Relaxed surfaces of HfAsSi (Pnma)

Miller indices refer to the conventional cell with roughly a = 6.7 Å, b = 3.6 Å, c = 8.9 Å. A slab's termination, or an adsorbate's site, needn't be the most stable one. Unless it was free, the lattice is the bulk crystal's, which may come from another functional.

A (101) slab (8 As, 8 Hf and 8 Si atoms), relaxed in r2SCAN:
24
Lattice="3.5636 0 0 0 11.2539 0 0 0 25.2924" pbc="T T F"
As 2.673 4.132 7.465
Hf 0.891 2.294 7.902
As 0.891 10.871 8.676
Si 2.673 7.481 9.076
Hf 0.891 5.3 9.247
Si 2.673 1.108 9.638
Si 0.891 2.72 10.491
Hf 2.673 9.766 10.615
Si 0.891 7.651 10.666
As 2.673 4.461 11.203
Hf 2.673 1.705 12.356
As 0.891 10.896 12.479
As 2.673 7.895 12.813
Hf 0.891 5.833 12.936
As 0.891 3.076 14.089
Si 2.673 11.14 14.627
Hf 0.891 9.026 14.677
Si 2.673 4.818 14.802
Si 0.891 6.429 15.655
Hf 2.673 2.237 16.045
Si 0.891 0.056 16.216
As 2.673 7.92 16.616
Hf 2.673 5.243 17.39
As 0.891 3.406 17.828

A (102) slab (12 As, 12 Hf and 12 Si atoms), relaxed in r2SCAN with the first 14 atoms held:
36
Lattice="3.5636 0 0 0 15.8783 0 0 0 26.0255" pbc="T T F"
As 0.891 14.586 11.023
As 0.891 2.515 11.251
Si 2.673 4.478 11.527
Si 0.891 6.132 11.779
As 2.673 8.095 12.054
As 2.673 11.902 12.283
Si 2.673 15.489 12.788
Hf 0.891 10.009 13.164
Hf 2.673 2.301 13.329
Hf 0.891 13.577 13.728
Hf 2.673 5.869 13.893
Si 0.891 0.39 14.269
As 0.891 3.976 14.774
As 0.891 7.783 15.002
As 0.891 13.423 7.435
Si 2.673 15.049 7.825
Si 0.891 1.078 7.986
As 2.673 2.722 8.09
As 2.673 6.56 8.682
Si 2.673 10.215 8.978
Hf 0.891 4.742 9.414
Hf 2.673 12.924 9.587
Hf 0.891 8.209 9.91
Hf 2.673 0.645 10.191
Si 0.891 10.938 10.374
Si 2.673 9.76 15.214
Si 0.891 11.404 15.487
As 2.673 13.513 15.961
Si 2.673 5.06 16.684
Hf 0.891 15.476 16.717
Hf 2.673 7.721 17.145
Hf 0.891 3.111 17.309
Hf 2.673 10.99 17.488
As 2.673 1.201 17.776
Si 0.891 5.662 18.149
As 0.891 9.374 18.492

A (101) slab (8 As, 8 Hf and 8 Si atoms), relaxed in RPBE:
24
Lattice="3.5989 0 0 0 11.3685 0 0 0 25.3924" pbc="T T F"
As 2.699 4.174 7.438
Hf 0.9 2.305 7.899
As 0.9 10.95 8.652
Si 2.699 7.524 9.094
Hf 0.9 5.322 9.271
Si 2.699 1.098 9.648
Si 0.9 2.72 10.514
Hf 2.699 9.847 10.626
Si 0.9 7.709 10.705
As 2.699 4.49 11.256
Hf 2.699 1.697 12.397
As 0.9 10.974 12.519
As 2.699 7.985 12.873
Hf 0.9 5.893 12.996
As 0.9 3.101 14.136
Si 2.699 11.25 14.688
Hf 0.9 9.112 14.766
Si 2.699 4.87 14.879
Si 0.9 6.493 15.744
Hf 2.699 2.268 16.121
Si 0.9 0.066 16.298
As 2.699 8.009 16.74
Hf 2.699 5.286 17.493
As 0.9 3.417 17.954

A (101) slab with H added as an adsorbate (16 As, 1 H, 16 Hf and 16 Si atoms), relaxed in RPBE with the first 24 atoms held:
49
Lattice="7.1978 0 0 0 11.3685 0 0 0 25.3924" pbc="T T F"
As 2.699 4.174 6.188
As 6.298 4.174 6.188
Hf 0.9 2.305 6.649
Hf 4.499 2.305 6.649
As 0.9 10.95 7.402
As 4.499 10.95 7.402
Si 2.699 7.524 7.844
Si 6.298 7.524 7.844
Hf 0.9 5.322 8.021
Hf 4.499 5.322 8.021
Si 2.699 1.098 8.398
Si 6.298 1.098 8.398
Si 0.9 2.72 9.264
Si 4.499 2.72 9.264
Hf 2.699 9.847 9.376
Hf 6.298 9.847 9.376
Si 0.9 7.709 9.455
Si 4.499 7.709 9.455
As 2.699 4.49 10.006
As 6.298 4.49 10.006
Hf 2.699 1.697 11.147
Hf 6.298 1.697 11.147
As 0.9 10.974 11.269
As 4.499 10.974 11.269
As 2.705 7.975 11.611
As 6.293 7.975 11.611
Hf 0.9 5.885 11.742
Hf 4.499 5.879 11.772
As 0.9 3.111 12.901
As 4.499 3.119 12.899
Si 2.709 11.235 13.432
Si 6.288 11.235 13.432
Hf 0.9 9.106 13.485
Hf 4.499 9.079 13.515
Si 2.691 4.863 13.675
Si 6.307 4.863 13.675
Si 0.9 6.493 14.459
Si 4.499 6.473 14.543
Hf 2.725 2.248 14.876
Hf 6.273 2.248 14.876
Si 0.9 0.041 15.025
Si 4.499 0.033 15.053
As 2.692 8.004 15.465
As 6.306 8.004 15.465
Hf 2.52 5.309 16.35
Hf 6.477 5.309 16.35
As 0.9 3.229 16.644
As 4.499 3.518 16.694
H 0.9 6.033 17.377

A (101) slab with H added as an adsorbate (16 As, 1 H, 16 Hf and 16 Si atoms), relaxed in RPBE with the first 24 atoms held:
49
Lattice="7.1978 0 0 0 11.3685 0 0 0 25.3924" pbc="T T F"
As 2.699 4.174 6.188
As 6.298 4.174 6.188
Hf 0.9 2.305 6.649
Hf 4.499 2.305 6.649
As 0.9 10.95 7.402
As 4.499 10.95 7.402
Si 2.699 7.524 7.844
Si 6.298 7.524 7.844
Hf 0.9 5.322 8.021
Hf 4.499 5.322 8.021
Si 2.699 1.098 8.398
Si 6.298 1.098 8.398
Si 0.9 2.72 9.264
Si 4.499 2.72 9.264
Hf 2.699 9.847 9.376
Hf 6.298 9.847 9.376
Si 0.9 7.709 9.455
Si 4.499 7.709 9.455
As 2.699 4.49 10.006
As 6.298 4.49 10.006
Hf 2.699 1.697 11.147
Hf 6.298 1.697 11.147
As 0.9 10.974 11.269
As 4.499 10.974 11.269
As 2.705 8.005 11.629
As 6.292 8.005 11.629
Hf 0.9 5.925 11.738
Hf 4.499 5.924 11.742
As 0.9 3.149 12.848
As 4.499 3.167 12.826
Hf 0.9 9.098 13.457
Hf 4.499 9.128 13.521
Si 2.718 11.268 13.462
Si 6.279 11.268 13.462
Si 2.697 4.918 13.625
Si 6.3 4.918 13.625
Si 0.9 6.505 14.486
Si 4.499 6.525 14.502
Hf 2.727 2.344 14.816
Hf 6.27 2.344 14.816
Si 0.9 0.215 15.017
Si 4.499 0.118 15.064
As 2.673 8.041 15.483
As 6.325 8.041 15.483
Hf 2.694 5.319 16.235
Hf 6.304 5.319 16.235
H 0.9 10.846 16.327
As 0.9 3.426 16.66
As 4.499 3.449 16.689
